Relaxed structures from a DFT study of B on Se's site in Ge4Se3S (P-1)

They can include metastable forms and reference structures, such as a clean host or a free molecule. Learned potentials proposed many of the starting structures, and made any amorphous part.

A periodic cell (BGe72S18Se53, charge +3), relaxed in r2SCAN+rVV10:
144
Lattice="7.2487 8.5952 -10.8559 7.1351 8.7137 10.8612 10.3895 -8.62 10.8881" pbc="T T T"
S 5.517 6.268 -7.097
Se 7.952 9.045 -7.087
Ge 7.926 6.445 -6.767
Ge 10.399 9.883 -6.443
Ge 10.117 7.541 -4.156
Ge 7.564 4.61 -4.126
Ge 13.448 4.579 -4.079
Se 10.093 4.999 -3.82
S 12.493 7.909 -3.789
Se 7.052 5.235 -1.666
Se 9.527 7.883 -1.676
Se 10.588 2.121 -1.574
Se 4.689 2.227 -1.56
Se 13.009 5.031 -1.578
Se 11.95 10.816 -1.639
Ge 6.988 7.767 -1.55
Ge 2.17 1.85 -1.378
Ge 13.865 1.78 -1.391
Ge 12.897 7.579 -1.401
Ge 11.747 13.358 -1.397
Ge 8.057 1.836 -1.323
Ge 10.495 4.668 -1.3
Ge 4.55 4.795 -1.336
Ge 9.629 10.279 -0.824
Ge 17.813 1.062 1.296
Ge 14.325 3.941 1.339
Ge 10.795 6.747 1.291
Ge 15.661 12.524 1.328
Ge 11.923 1.05 1.36
Ge 5.994 1.071 1.374
Ge 8.45 3.915 1.427
Ge 16.747 6.734 1.379
Ge 13.304 9.671 1.362
Se 10.735 9.318 1.534
Se 15.326 0.608 1.643
Se 5.932 3.611 1.644
Se 8.293 6.463 1.602
Se 13.12 12.193 1.606
Se 15.595 15.052 1.623
Se 9.452 0.671 1.725
Se 11.83 3.569 1.67
Se 14.215 6.442 1.653
Se 16.661 9.259 1.694
Se 3.526 0.69 1.774
Se 17.772 3.505 1.956
S 14.775 3.542 3.827
S 8.874 3.587 3.815
Se 11.193 6.528 3.809
S 7.816 9.337 3.807
S 13.651 9.327 3.756
S 10.06 -2.251 3.858
S 4.143 -2.242 3.853
Se 6.468 0.725 3.89
Se 12.418 0.656 3.933
Ge 14.766 1.213 3.921
S 3.099 3.646 3.851
Se 17.161 6.421 3.937
Se 16.036 12.204 3.853
Ge 12.45 -1.993 4.138
Ge 5.502 3.992 4.138
Ge 7.9 6.903 4.109
Ge 13.698 6.926 4.126
Ge 10.166 9.699 4.101
Ge 12.666 12.558 4.105
Ge 6.531 -1.841 4.18
Ge 8.961 1.174 4.212
Ge 11.239 3.988 4.163
Ge 16.039 9.669 4.155
Ge 18.584 12.635 4.159
Ge 17.07 3.996 4.334
Ge 16.701 1.02 5.524
B 17.458 2.814 6.218
Ge 5.185 1.721 6.714
Ge 13.177 4.885 6.705
Ge 19.49 4.852 6.689
Ge 11.991 -4.007 6.839
Ge 14.315 -1.069 6.814
Ge 8.702 -1.04 6.777
S 16.777 -0.808 6.839
Ge 11.006 1.774 6.804
Se 19.34 2.321 6.756
Ge 7.548 4.779 6.789
S 15.506 5.381 6.805
Ge 9.865 7.579 6.802
Ge 21.662 7.575 6.829
Ge 15.659 7.805 6.821
Ge 18.242 10.525 6.793
Ge 12.344 10.562 6.829
Se 7.668 2.208 7.048
Se 13.554 2.331 6.958
Se 18.215 7.968 7.013
Se 8.722 -3.594 7.055
Se 14.503 -3.586 7.06
S 11.099 -0.637 7.121
S 9.929 5.153 7.11
S 21.817 5.152 7.134
Se 12.402 7.995 7.062
S 20.635 10.865 7.109
S 14.733 10.93 7.155
Ge 16.514 3.629 7.96
Se 18.504 4.839 9.06
Se 14.114 -0.464 9.246
Se 12.931 5.094 9.249
Se 9.176 -6.442 9.341
Se 11.629 -3.517 9.321
Se 8.178 -0.698 9.266
Se 10.603 2.217 9.285
Ge 14.367 2.34 9.319
Se 7.025 5.105 9.287
Se 21.096 7.934 9.289
Se 9.454 8.012 9.284
Se 15.328 8.009 9.322
Ge 11.588 -0.914 9.495
Ge 10.409 4.762 9.49
Ge 18.511 7.454 9.469
Ge 6.938 7.643 9.538
Ge 9.111 -3.881 9.555
Ge 8.092 1.828 9.569
Ge 12.812 7.644 9.573
Ge 15.348 -1.764 12.216
Ge 20.091 3.946 12.234
Ge 11.938 1.058 12.335
Ge 17.742 1.085 12.346
Ge 14.271 4.004 12.271
Ge 22.613 6.704 12.298
Ge 10.879 6.883 12.345
Ge 13.04 -4.719 12.38
Ge 16.729 6.838 12.354
Se 12.849 -2.164 12.506
Se 15.242 0.775 12.504
Se 11.752 3.613 12.525
Se 17.586 3.618 12.48
Se 20.073 6.471 12.483
Se 14.198 6.544 12.554
Se 15.768 -2.094 14.731
S 12.351 0.704 14.703
Se 20.515 3.612 14.726
Se 14.659 3.659 14.764
Ge 12.499 -1.716 15.012
Ge 14.737 1.103 15.017
Ge 17.198 4.022 15.001
Ge 16.861 1.928 17.713
Se 16.926 -0.622 17.944
S 19.248 2.295 18.003

A periodic cell (BGe72S18Se53, atomic moments summing to 0.6 μB), relaxed in r2SCAN+rVV10:
144
Lattice="7.2487 8.5952 -10.8559 7.1351 8.7137 10.8612 10.3895 -8.62 10.8881" pbc="T T T"
S 5.505 6.398 -7.052
Se 7.856 9.321 -7.02
Ge 7.899 6.775 -6.729
Ge 13.437 4.594 -4.098
Ge 7.549 4.652 -4.099
Ge 10.053 7.565 -4.121
Se 10.087 5.017 -3.837
S 12.447 7.942 -3.782
Se 10.575 2.139 -1.61
Se 4.691 2.183 -1.626
Se 13.005 5.043 -1.608
Se 7.11 5.108 -1.604
Se 9.518 7.91 -1.633
Se 11.902 10.826 -1.619
Ge 2.161 1.846 -1.426
Ge 13.906 1.782 -1.402
Ge 8.041 1.851 -1.396
Ge 6.977 7.645 -1.44
Ge 12.858 7.589 -1.406
Ge 11.698 13.374 -1.44
Ge 4.597 4.718 -1.341
Ge 10.491 4.672 -1.333
Ge 9.402 10.439 -1.325
Ge 6.086 1.039 1.378
Ge 11.974 1.029 1.431
Ge 17.822 1.041 1.373
Ge 8.492 3.906 1.446
Ge 10.853 6.825 1.367
Ge 16.735 6.81 1.377
Ge 13.294 9.702 1.448
Ge 15.641 12.596 1.364
Ge 14.382 3.896 1.46
Se 3.577 0.678 1.645
Se 8.34 6.455 1.645
Se 10.764 9.362 1.65
Se 16.637 9.35 1.643
Se 13.127 12.24 1.644
Se 15.561 15.126 1.648
Se 9.457 0.656 1.677
Se 15.319 0.677 1.693
Se 5.97 3.57 1.66
Se 11.856 3.569 1.652
Se 17.723 3.568 1.706
Se 14.222 6.444 1.656
S 10.025 -2.26 3.808
S 4.151 -2.225 3.816
S 3.049 3.548 3.816
S 8.935 3.544 3.816
S 14.794 3.557 3.837
Se 5.383 6.489 3.845
S 7.861 9.317 3.824
S 13.72 9.341 3.814
Se 10.165 12.265 3.85
Se 6.498 0.704 3.884
Se 12.369 0.715 3.945
Se 11.255 6.49 3.868
Se 17.142 6.494 3.876
Se 16.05 12.263 3.866
Ge 6.541 -1.861 4.128
Ge 3.123 1.125 4.13
Ge 5.433 3.933 4.145
Ge 11.329 3.932 4.137
Ge 7.912 6.888 4.141
Ge 13.779 6.919 4.14
Ge 10.246 9.714 4.146
Ge 16.111 9.71 4.137
Ge 12.694 12.686 4.137
Ge 18.582 12.655 4.137
Ge 12.408 -1.862 4.154
Ge 9.022 1.125 4.158
Ge 14.908 1.15 4.215
Ge 17.173 3.932 4.211
Ge 19.67 6.886 4.16
Ge 5.133 1.766 6.742
Ge 13.38 4.845 6.71
Ge 12.063 -3.996 6.763
Ge 8.673 -1.01 6.773
Ge 14.549 -1.017 6.774
Ge 19.261 4.709 6.768
Ge 7.54 4.755 6.757
Ge 21.61 7.525 6.786
Ge 9.867 7.571 6.756
Ge 15.699 7.723 6.755
Ge 18.243 10.509 6.763
Ge 12.349 10.561 6.751
Ge 11.146 1.769 6.908
Ge 16.806 1.769 6.911
Se 8.716 -3.574 7.023
Se 14.594 -3.579 7.034
Se 7.657 2.201 7.045
S 15.709 5.325 6.964
Se 12.397 8.002 7.031
Se 18.258 7.959 7.024
S 11.08 -0.626 7.144
S 16.928 -0.643 7.094
Se 19.308 2.161 7.083
S 9.917 5.143 7.084
S 21.663 5.099 7.082
S 20.631 10.877 7.087
S 14.732 10.952 7.095
Se 13.83 2.385 7.243
B 15.629 2.464 8.54
Se 9.193 -6.465 9.248
Ge 16.016 4.499 9.186
Se 18.605 4.976 9.204
Se 6.979 5.107 9.238
Se 12.887 5.161 9.225
Se 9.436 8.012 9.244
Se 11.627 -3.561 9.263
Se 14.032 -0.758 9.276
Se 8.143 -0.675 9.255
Se 10.582 2.242 9.318
Se 21.152 7.939 9.269
Se 15.313 8.041 9.254
Ge 9.109 -3.925 9.528
Ge 11.511 -1.024 9.52
Ge 10.374 4.806 9.452
Ge 18.601 7.523 9.519
Ge 6.914 7.644 9.509
Ge 12.798 7.68 9.537
Ge 8.062 1.859 9.559
Ge 14.32 1.652 9.97
Ge 15.385 -1.88 12.224
Ge 14.259 3.993 12.151
Ge 20.165 3.988 12.227
Ge 12.991 -4.713 12.336
Ge 17.909 1.034 12.337
Ge 11.925 1.09 12.279
Ge 16.727 6.822 12.293
Ge 10.842 6.852 12.309
Ge 22.594 6.856 12.329
Se 12.867 -2.167 12.523
Se 15.369 0.685 12.456
Se 11.758 3.631 12.495
Se 17.655 3.574 12.467
Se 14.188 6.522 12.496
Se 20.061 6.522 12.522
S 12.38 0.718 14.667
Se 14.688 3.628 14.672
Ge 14.738 1.101 14.978
Ge 17.22 4.024 14.963
Ge 16.858 1.908 17.623
Se 16.903 -0.649 17.895
S 19.247 2.291 17.949

A periodic cell (BGe72S18Se53, charge +2, atomic moments summing to 0.6 μB), relaxed in r2SCAN+rVV10:
144
Lattice="7.2487 8.5952 -10.8559 7.1351 8.7137 10.8612 10.3895 -8.62 10.8881" pbc="T T T"
S 5.478 6.415 -7.029
Se 7.874 9.284 -6.97
Ge 7.862 6.691 -6.72
Ge 7.585 4.624 -4.092
Ge 13.433 4.614 -4.099
Ge 10.023 7.536 -4.104
Se 9.118 10.825 -3.951
Se 10.113 4.991 -3.821
S 12.398 7.959 -3.78
Se 10.588 2.113 -1.599
Se 4.674 2.195 -1.628
Se 7.128 5.021 -1.575
Se 13.004 5.057 -1.602
Se 9.578 7.897 -1.585
Se 11.856 10.854 -1.623
Ge 8.058 1.815 -1.373
Ge 13.883 1.811 -1.406
Ge 2.15 1.863 -1.435
Ge 12.839 7.603 -1.398
Ge 9.352 10.43 -1.412
Ge 11.72 13.399 -1.419
Ge 4.599 4.73 -1.327
Ge 10.501 4.655 -1.315
Ge 7.26 7.384 -0.654
Ge 16.679 6.89 1.344
Ge 6.047 1.044 1.381
Ge 11.95 1.037 1.411
Ge 17.769 1.076 1.361
Ge 8.477 3.834 1.418
Ge 14.347 3.944 1.398
Ge 10.91 6.852 1.351
Ge 15.617 12.619 1.381
Ge 13.257 9.722 1.451
Se 15.287 0.693 1.639
Se 11.83 3.577 1.636
Se 17.726 3.59 1.593
Se 8.377 6.424 1.636
Se 14.18 6.485 1.645
Se 10.722 9.379 1.646
Se 3.534 0.684 1.658
Se 9.441 0.656 1.683
Se 5.954 3.582 1.656
Se 16.563 9.409 1.674
Se 13.107 12.262 1.655
Se 15.541 15.16 1.671
S 4.121 -2.207 3.848
S 10.026 -2.237 3.838
S 3.067 3.561 3.8
S 8.921 3.561 3.791
S 14.797 3.592 3.769
Se 17.11 6.538 3.846
S 7.812 9.345 3.823
S 13.659 9.359 3.829
Se 6.486 0.719 3.888
Se 12.358 0.719 3.927
Se 11.215 6.487 3.856
Se 16.016 12.292 3.893
Ge 17.171 4.012 4.038
Ge 14.869 1.177 4.113
Ge 5.45 3.947 4.147
Ge 11.311 3.931 4.122
Ge 13.731 6.932 4.139
Ge 10.222 9.713 4.146
Ge 12.66 12.692 4.149
Ge 12.413 -1.864 4.162
Ge 6.515 -1.84 4.168
Ge 9.006 1.141 4.16
Ge 3.196 1.153 4.151
Ge 19.641 6.915 4.176
Ge 7.844 6.952 4.19
Ge 16.039 9.735 4.172
Ge 18.557 12.674 4.162
Ge 17.149 1.908 6.042
Ge 8.662 -1.011 6.75
Ge 5.125 1.791 6.738
Ge 19.376 4.746 6.688
Ge 13.404 4.769 6.703
Ge 12.086 -3.945 6.784
Ge 7.575 4.772 6.787
Ge 9.875 7.564 6.782
Ge 21.611 7.59 6.81
Ge 15.724 7.677 6.769
Ge 18.231 10.523 6.759
Ge 12.34 10.565 6.755
Ge 11.119 1.758 6.918
S 15.75 5.213 6.874
Se 8.712 -3.563 7.015
Ge 14.403 -0.795 7.018
Se 7.662 2.224 7.045
Se 12.398 8.002 7.038
Se 18.256 7.952 7.011
Se 14.614 -3.419 7.087
S 11.077 -0.628 7.149
S 9.954 5.141 7.114
S 21.71 5.165 7.096
S 14.732 10.92 7.107
S 20.614 10.893 7.083
Se 13.824 2.28 7.151
S 16.495 0.46 7.88
B 15.507 1.954 8.483
Ge 16.252 4.02 8.806
Se 9.175 -6.461 9.243
Se 8.121 -0.663 9.238
Se 18.61 4.903 9.163
Se 12.972 5.098 9.219
Se 11.602 -3.55 9.272
Se 10.589 2.23 9.341
Se 7.002 5.123 9.263
Se 9.435 8.027 9.255
Se 15.325 7.978 9.256
Se 21.119 7.963 9.289
Ge 9.09 -3.928 9.52
Se 13.85 -0.733 9.456
Ge 10.442 4.787 9.479
Ge 18.568 7.527 9.498
Ge 12.814 7.621 9.535
Ge 6.922 7.661 9.518
Ge 11.349 -1.032 9.557
Ge 8.057 1.871 9.55
Ge 14.105 1.703 10.102
Ge 14.24 4.009 12.226
Ge 20.155 3.986 12.248
Ge 13.021 -4.708 12.307
Ge 15.336 -1.832 12.26
Ge 11.861 1.105 12.326
Ge 16.712 6.827 12.335
Ge 22.586 6.847 12.339
Ge 10.829 6.856 12.335
Ge 17.829 1.088 12.355
Se 12.844 -2.167 12.538
Se 15.293 0.735 12.486
Se 11.74 3.643 12.519
Se 17.628 3.604 12.463
Se 14.173 6.543 12.536
Se 20.056 6.519 12.532
Se 15.741 -2.105 14.749
S 12.332 0.745 14.71
Se 14.662 3.666 14.731
Se 20.531 3.648 14.757
Ge 14.687 1.138 15.031
Ge 17.203 4.043 14.984
Ge 16.863 1.952 17.623
Se 16.896 -0.612 17.912
S 19.252 2.325 17.953

A periodic cell (BGe32S8Se23, charge -1), relaxed in r2SCAN+rVV10:
64
Lattice="-11.7588 0.0165 -0.0215 3.5389 -2.9523 -10.8487 -3.7098 -11.5476 0.0072" pbc="T T T"
Ge -11.715 -13.403 -9.614
Ge -6.963 -7.681 -9.555
Ge -5.825 -13.459 -9.535
Ge -9.325 -10.572 -9.459
Ge -3.471 -10.554 -9.5
Ge -1.103 -7.659 -9.528
Ge -4.514 -4.85 -9.425
Ge 1.348 -4.79 -9.433
Se -8.337 -13.858 -9.271
Se -7.022 -5.139 -9.25
Se -2.471 -13.803 -9.239
Se -5.973 -10.925 -9.2
Se -0.08 -10.899 -9.201
Se -9.46 -8.05 -9.202
Se -3.604 -8.032 -9.23
Se -1.166 -5.12 -9.221
S -8.876 -10.955 -7.064
S -2.992 -10.935 -7.086
S -4.066 -5.174 -7.078
S -9.955 -5.106 -7.107
Se -7.589 -2.212 -7.094
Se -6.548 -8.011 -7.03
Se -0.674 -7.978 -7.017
Se -1.729 -2.243 -7.014
Ge -8.798 -13.365 -6.782
Ge -7.562 -4.74 -6.758
Ge -2.907 -13.333 -6.738
Ge -6.49 -10.546 -6.712
Ge -0.623 -10.537 -6.676
Ge -4.027 -7.606 -6.727
Ge -9.917 -7.528 -6.696
Ge -1.674 -4.784 -6.723
Ge -9.229 -1.171 -4.3
Ge -4.237 -9.742 -4.203
Ge -10.176 -9.631 -4.11
Ge -2.025 -7.034 -4.062
Ge 0.222 -3.971 -4.085
Ge -5.583 -3.874 -4.059
Ge -3.044 -1.229 -4.141
Ge -7.971 -6.935 -3.966
S -9.161 -3.57 -3.971
Se -4.162 -12.288 -3.864
Se -10.313 -12.158 -3.76
S -1.89 -9.454 -3.819
S -7.79 -9.41 -3.799
Se -11.323 -6.459 -3.792
Se -5.458 -6.42 -3.819
S -3.151 -3.629 -3.789
B -8.316 -0.739 -2.395
Se -10.735 -9.319 -1.653
Se -4.824 -9.321 -1.7
Ge -8.715 -2.84 -1.698
Ge -12.951 -10.496 -1.624
Se -8.359 -6.468 -1.565
Se -2.483 -6.542 -1.597
Se -12.032 -3.486 -1.602
Se -6.23 -3.473 -1.616
Se -3.239 -0.78 -1.629
Ge -7.32 -9.747 -1.442
Ge -2.738 -4.009 -1.407
Ge -10.778 -6.797 -1.271
Ge -4.994 -6.828 -1.337
Ge -0.678 -0.969 -1.314
Ge -6.457 -0.947 -1.212

A periodic cell (BGe32S8Se23, charge +1), relaxed in r2SCAN+rVV10:
64
Lattice="-11.7588 0.0165 -0.0215 3.5389 -2.9523 -10.8487 -3.7098 -11.5476 0.0072" pbc="T T T"
Ge -11.755 -13.415 -9.633
Ge -5.783 -13.459 -9.541
Ge -9.341 -10.562 -9.468
Ge -6.972 -7.658 -9.521
Ge -3.432 -10.586 -9.438
Ge -1.076 -7.685 -9.45
Ge -4.479 -4.897 -9.399
Ge 1.383 -4.835 -9.403
Se -8.302 -13.894 -9.278
Se -7.016 -5.131 -9.254
Se -2.49 -13.843 -9.249
Se -5.956 -10.934 -9.223
Se -0.091 -10.919 -9.217
Se -3.585 -8.053 -9.2
Se -9.473 -8.01 -9.241
Se -1.144 -5.163 -9.12
S -8.941 -10.924 -7.079
S -2.994 -10.948 -7.071
S -9.931 -5.139 -7.058
Se -7.623 -2.215 -7.115
Se -6.562 -8.013 -7.017
S -4.091 -5.158 -7.027
Se -1.744 -2.256 -7.026
Se -0.661 -8.037 -6.943
Ge -7.537 -4.753 -6.765
Ge -2.908 -13.361 -6.734
Ge -8.87 -13.309 -6.736
Ge -12.377 -10.576 -6.718
Ge -6.539 -10.561 -6.743
Ge -9.889 -7.565 -6.732
Ge -4.038 -7.606 -6.693
Ge -1.728 -4.772 -6.662
Ge -4.365 -9.727 -4.201
Ge -10.285 -9.738 -4.116
Ge -7.915 -6.954 -4.142
Ge -1.938 -6.699 -4.113
Ge -5.47 -3.99 -4.114
Ge -11.245 -3.843 -4.141
Ge -3.372 -1.156 -4.074
Ge -9.001 -1.114 -4.079
Se -4.583 -12.234 -4.044
Se -10.222 -12.262 -3.771
S -7.888 -9.366 -3.787
Se -5.398 -6.51 -3.84
Se -11.261 -6.374 -3.77
S -3.078 -3.573 -3.789
S -8.906 -3.484 -3.722
S -2.057 -9.866 -3.499
B -13.53 -11.381 -2.449
Ge 0.16 -0.825 -1.852
Se -4.91 -9.378 -1.696
Se -2.43 -6.403 -1.651
Se -11.775 -3.284 -1.669
Se -10.694 -9.315 -1.599
Se -8.338 -6.431 -1.625
Se -5.92 -3.619 -1.611
Se -3.569 -0.714 -1.577
Ge -7.414 -9.684 -1.398
Ge -2.584 -3.825 -1.405
Ge -4.948 -6.842 -1.34
Ge -8.439 -3.911 -1.344
Ge -6.075 -1.103 -1.277
Ge -10.83 -6.815 -1.234
Ge -12.943 -10.101 -0.837

A periodic cell (BGe72S18Se53, charge +3), relaxed in r2SCAN+rVV10:
144
Lattice="7.2487 8.5952 -10.8559 7.1351 8.7137 10.8612 10.3895 -8.62 10.8881" pbc="T T T"
S 5.506 6.348 -7.058
Se 7.991 9.212 -7.082
Ge 7.865 6.591 -6.668
Ge 10.124 7.539 -4.187
Ge 7.614 4.562 -4.132
Se 9.181 10.998 -4.046
Se 10.129 5 -3.852
S 12.493 7.946 -3.804
Se 9.535 7.929 -1.719
Se 11.799 10.87 -1.702
Se 10.612 2.142 -1.642
Se 4.711 2.193 -1.637
Se 7.14 5.071 -1.631
Se 13.034 5.065 -1.616
Ge 8.096 1.789 -1.414
Ge 13.924 1.845 -1.412
Ge 2.185 1.854 -1.44
Ge 7.035 7.561 -1.395
Ge 12.917 7.601 -1.424
Ge 9.316 10.442 -1.438
Ge 11.715 13.419 -1.426
Ge 4.616 4.725 -1.343
Ge 10.52 4.68 -1.339
Ge 17.741 0.998 1.231
Ge 14.292 3.974 1.25
Ge 6.103 1.053 1.329
Ge 11.937 1.051 1.29
Ge 10.861 6.835 1.329
Ge 8.501 3.927 1.405
Ge 16.712 6.788 1.37
Ge 13.278 9.691 1.411
Ge 15.624 12.59 1.351
Se 15.296 0.631 1.62
Se 3.591 0.651 1.598
Se 9.446 0.661 1.624
Se 5.981 3.595 1.643
Se 11.817 3.594 1.614
Se 8.351 6.47 1.591
Se 14.208 6.493 1.611
Se 10.75 9.364 1.606
Se 13.122 12.229 1.607
Se 17.767 3.517 1.666
Se 16.667 9.289 1.744
Se 15.569 15.132 1.702
S 3.108 3.538 3.747
S 14.726 3.564 3.68
S 4.164 -2.24 3.815
S 10.035 -2.243 3.801
Se 6.502 0.702 3.837
Se 12.34 0.692 3.801
S 8.929 3.559 3.777
Se 5.395 6.514 3.838
Se 11.241 6.508 3.834
S 7.852 9.326 3.797
S 13.689 9.339 3.795
Se 10.154 12.257 3.822
Ge 16.966 3.956 3.912
Se 17.176 6.364 3.941
Se 16.046 12.246 3.865
Ge 6.554 -1.858 4.141
Ge 12.409 -1.881 4.112
Ge 3.334 1.126 4.065
Ge 9.023 1.135 4.104
Ge 14.797 1.107 4.082
Ge 5.489 3.968 4.126
Ge 11.296 3.961 4.109
Ge 7.932 6.909 4.098
Ge 13.749 6.916 4.119
Ge 10.235 9.707 4.103
Ge 12.669 12.617 4.101
Ge 16.048 9.709 4.207
Ge 17.536 2.092 5.574
Ge 6.219 -3.983 6.735
Ge 8.713 -1.018 6.725
Ge 5.183 1.768 6.692
Ge 13.384 4.877 6.687
Ge 12.378 10.536 6.732
Ge 18.287 10.513 6.733
Ge 12.028 -3.97 6.799
Ge 14.387 -1.082 6.777
Ge 10.95 1.826 6.808
Se 13.502 2.339 6.755
Ge 7.589 4.764 6.763
Ge 19.338 4.95 6.795
Ge 15.809 7.541 6.779
Ge 9.907 7.582 6.751
Ge 21.665 7.642 6.803
Se 8.754 -3.563 7
S 16.917 -0.7 6.983
B 16.464 1.037 7.014
S 15.78 5.066 7.05
Se 18.318 7.949 7.043
Se 12.436 7.999 7.015
Se 14.561 -3.57 7.056
S 11.122 -0.588 7.055
Se 7.682 2.209 7.08
S 9.969 5.149 7.079
S 21.7 5.23 7.11
S 14.776 10.873 7.071
S 20.663 10.906 7.073
Ge 15.213 1.907 8.476
Se 8.224 -0.692 9.231
Se 14.188 -0.344 9.212
Se 18.661 5.007 9.245
Se 7.013 5.107 9.24
Se 12.941 5.083 9.202
Se 9.467 8.023 9.237
Se 9.221 -6.405 9.263
Se 11.651 -3.424 9.272
Se 10.624 2.236 9.272
Se 15.373 7.944 9.271
Se 21.198 8.016 9.283
Ge 11.55 -0.829 9.418
Ge 16.031 4.555 9.373
Ge 10.409 4.783 9.44
Ge 9.131 -3.845 9.493
Ge 6.959 7.647 9.501
Ge 12.85 7.616 9.518
Ge 8.117 1.838 9.57
Ge 18.671 7.579 9.553
Ge 15.408 -1.768 12.229
Ge 14.277 3.958 12.239
Ge 20.144 3.956 12.204
Ge 13.104 -4.717 12.287
Ge 11.95 1.03 12.343
Ge 17.807 1.066 12.329
Ge 10.867 6.81 12.314
Ge 16.719 6.826 12.3
Ge 22.607 6.784 12.305
Se 12.896 -2.188 12.477
Se 15.282 0.76 12.495
Se 11.764 3.576 12.515
Se 17.633 3.596 12.469
Se 14.193 6.503 12.525
Se 20.079 6.49 12.499
S 12.401 0.647 14.697
Se 14.688 3.64 14.73
Ge 12.557 -1.767 14.975
Ge 14.794 1.084 14.992
Ge 11.345 4.037 14.993
Ge 17.215 4.036 14.97
Ge 16.89 1.934 17.638
Se 16.944 -0.615 17.912
S 19.268 2.324 17.96

A periodic cell (BGe32S8Se23, charge +3), relaxed in r2SCAN+rVV10:
64
Lattice="-11.7588 0.0165 -0.0215 3.5389 -2.9523 -10.8487 -3.7098 -11.5476 0.0072" pbc="T T T"
Ge -11.66 -13.364 -9.503
Ge -5.844 -13.341 -9.528
Ge -9.28 -10.522 -9.456
Ge -3.474 -10.491 -9.514
Ge -6.941 -7.72 -9.509
Ge -1.054 -7.677 -9.538
Ge -4.39 -4.717 -9.414
Se -0.062 -10.869 -9.285
Se -3.571 -7.969 -9.263
Se -1.117 -5.111 -9.281
Ge 1.319 -4.673 -9.332
Se -5.97 -10.847 -9.183
Se -9.454 -7.983 -9.201
Se -6.954 -5.142 -9.212
Se -8.304 -13.746 -9.094
Se -2.446 -13.728 -9.113
S -8.884 -10.848 -7.051
S -2.959 -10.811 -7.081
S -9.924 -5.085 -7.11
S -4.003 -5.124 -7.059
Se -0.631 -7.968 -7.022
Se -6.518 -7.926 -7.009
Se -7.63 -2.139 -6.993
Se -1.668 -2.187 -6.919
Ge -2.996 -13.095 -6.77
Ge -12.244 -10.485 -6.825
Ge -6.503 -10.464 -6.688
Ge -3.979 -7.57 -6.74
Ge -9.869 -7.548 -6.72
Ge -1.61 -4.791 -6.731
Ge -7.575 -4.653 -6.708
Ge -8.853 -13.226 -6.627
Ge -10.043 -1.364 -4.388
Ge -3.045 -1.334 -4.257
Ge -7.911 -6.829 -4.151
Ge -5.473 -4.027 -4.23
Ge -4.222 -9.952 -4.105
Ge -1.984 -7.074 -4.114
Se -10.625 -11.918 -3.951
Ge -10.206 -9.416 -4.039
Ge 0.028 -4.058 -3.968
Se -5.413 -6.533 -3.856
S -9.362 -3.463 -3.884
S -7.836 -9.227 -3.799
Se -11.342 -6.508 -3.765
S -3.089 -3.704 -3.803
S -1.719 -9.735 -3.736
B -12.563 -11.465 -3.502
Se -4.22 -12.406 -3.412
Se -6.111 -3.464 -1.81
Se -3.692 -0.689 -1.779
Se -4.856 -9.455 -1.666
Se -2.503 -6.66 -1.656
Se -8.447 -6.27 -1.658
Ge -13.038 -10.564 -1.535
Ge -7.391 -9.708 -1.471
Se -10.73 -9.359 -1.518
Ge -8.596 -3.756 -1.474
Ge -6.209 -0.952 -1.52
Ge -5.003 -6.946 -1.358
Ge -2.78 -4.135 -1.382
Se -12.017 -3.747 -1.428
Ge -10.922 -6.825 -1.208
Ge -12.022 -1.441 -0.398

A periodic cell (BGe32S8Se23, atomic moments summing to 0.6 μB), relaxed in r2SCAN+rVV10:
64
Lattice="-11.7588 0.0165 -0.0215 3.5389 -2.9523 -10.8487 -3.7098 -11.5476 0.0072" pbc="T T T"
Ge -11.787 -13.396 -9.667
Ge -5.851 -13.436 -9.492
Ge -9.336 -10.562 -9.492
Ge -6.958 -7.668 -9.533
Ge -1.093 -7.647 -9.515
Ge 1.34 -4.775 -9.497
Ge -3.442 -10.566 -9.426
Ge -4.474 -4.832 -9.399
Se -8.364 -13.841 -9.261
Se -2.531 -13.792 -9.25
Se -7.008 -5.136 -9.274
Se -5.961 -10.908 -9.217
Se -0.097 -10.891 -9.229
Se -9.461 -8.017 -9.245
Se -3.591 -8.029 -9.214
Se -1.181 -5.116 -9.219
S -8.895 -10.92 -7.105
S -2.996 -10.918 -7.052
S -9.958 -5.112 -7.126
Se -7.646 -2.196 -7.139
Se -6.551 -7.984 -7.025
Se -0.668 -7.993 -7.008
S -4.066 -5.145 -7.028
Se -1.743 -2.208 -6.992
Ge -8.853 -13.334 -6.786
Ge -9.908 -7.524 -6.752
Ge -7.583 -4.716 -6.792
Ge -2.91 -13.341 -6.738
Ge -0.609 -10.552 -6.722
Ge -6.516 -10.537 -6.736
Ge -4.026 -7.572 -6.713
Ge -1.673 -4.755 -6.717
Ge -10.297 -9.671 -4.138
Ge -4.383 -9.719 -4.127
Ge -7.946 -6.894 -4.129
Ge -2.07 -6.919 -4.107
Ge -5.45 -3.946 -4.15
Ge 0.389 -3.93 -4.138
Ge -3.152 -1.134 -4.079
Se -10.287 -12.241 -3.87
Se -11.305 -6.462 -3.855
S -7.909 -9.307 -3.794
Se -5.425 -6.48 -3.823
S -8.974 -3.475 -3.834
S -3.072 -3.549 -3.765
Ge -9.032 -1.103 -3.836
Se -4.354 -12.244 -3.743
S -2.026 -9.329 -3.713
B -13.505 -11.971 -2.036
Se -10.788 -9.361 -1.653
Se -4.927 -9.342 -1.657
Se -11.83 -3.578 -1.663
Se -6.016 -3.549 -1.671
Se -8.4 -6.374 -1.637
Se -2.492 -6.439 -1.629
Se -3.648 -0.648 -1.609
Ge -8.542 -3.824 -1.471
Ge -13.26 -9.954 -1.444
Ge -7.458 -9.658 -1.407
Ge -2.601 -3.91 -1.386
Ge -6.163 -1.028 -1.382
Ge -10.895 -6.821 -1.34
Ge -4.997 -6.822 -1.31
Ge 0.084 -1.084 -1.33
